Computed properties of Cs2SnI2Br2 (I4/mmm)

This crystal was modelled from Cs2PbCl2Br2 (I4/mmm; itself a constructed crystal) by replacing Pb by Sn, then replacing Cl by I.

We optimised the atoms and lattice with plane-wave r2SCAN in our DFT code, keeping the symmetry. We then ran the hybrid HSE06 (VASP) on the result. For comparison we relaxed it with PBEsol (our DFT code).

Computing times, on virtual CPUs of a shared AMD EPYC server
Method | k-points | One run
r2SCAN (our DFT code) | 5×5×5 | 67 s on 1 CPU
PBEsol (our DFT code) | 5×5×5 | 26 s on 1 CPU
LAK (VASP) | 5×5×5 | not given
HSE06 (VASP) | 3×3×3 | not given
DD-PBE0 (our DFT code) | 3×3×3 | 28 s on 2 CPUs
One run is the wall time to compute the 7-atom cell from scratch, at fixed geometry with those k-points, plus any analysis of its bands, orbitals and charges, which differs between methods. One run of DD-PBE0 (our DFT code) leaves out the run for its permittivity.

A machine-learned potential finds that this structure, once disturbed, distorts and gains at least 24 meV per atom. Spin-orbit coupling is left out of the properties listed below, though the crystal holds I. The formation energy's elemental references include the Br2 molecule and the I2 molecule.

The crystal is tetragonal (I4/mmm). Its primitive cell in JSON:
{"lattice_angstrom": [[0.0, -6.1823, 0.0], [-6.1823, 0.0, 0.0], [3.0911, -3.0911, -9.0964]], "species": ["I", "I", "Br", "Br", "Cs", "Cs", "Sn"], "fractional": [[0.5, 0.0, 0.0], [0.0, 0.5, 0.0], [0.1621, 0.8378, 0.6757], [0.8378, 0.1621, 0.3243], [0.3566, 0.6434, 0.2868], [0.6434, 0.3566, 0.7132], [0.0, 0.0, 0.0]]}

Property | Method and value
Band gap (eV) | r2SCAN gives 1.07, HSE06 gives 1.30, PBEsol gives 0.78
Formation energy (eV/atom) | r2SCAN gives −1.499, PBEsol gives −1.382
Volume per atom (Å³) | r2SCAN gives 49.67, PBEsol gives 47.46
Harmonic-mean electron mass (m_e) | r2SCAN gives 0.164, PBEsol gives 0.135

In r2SCAN the gap is direct; the valence edge is mainly I p and Sn s; the conduction edge is mainly Sn p. OFR2 in the program VASP has no result, as it failed a test of convergence.

At 0 K, r2SCAN finds a vibration that is very soft or unstable.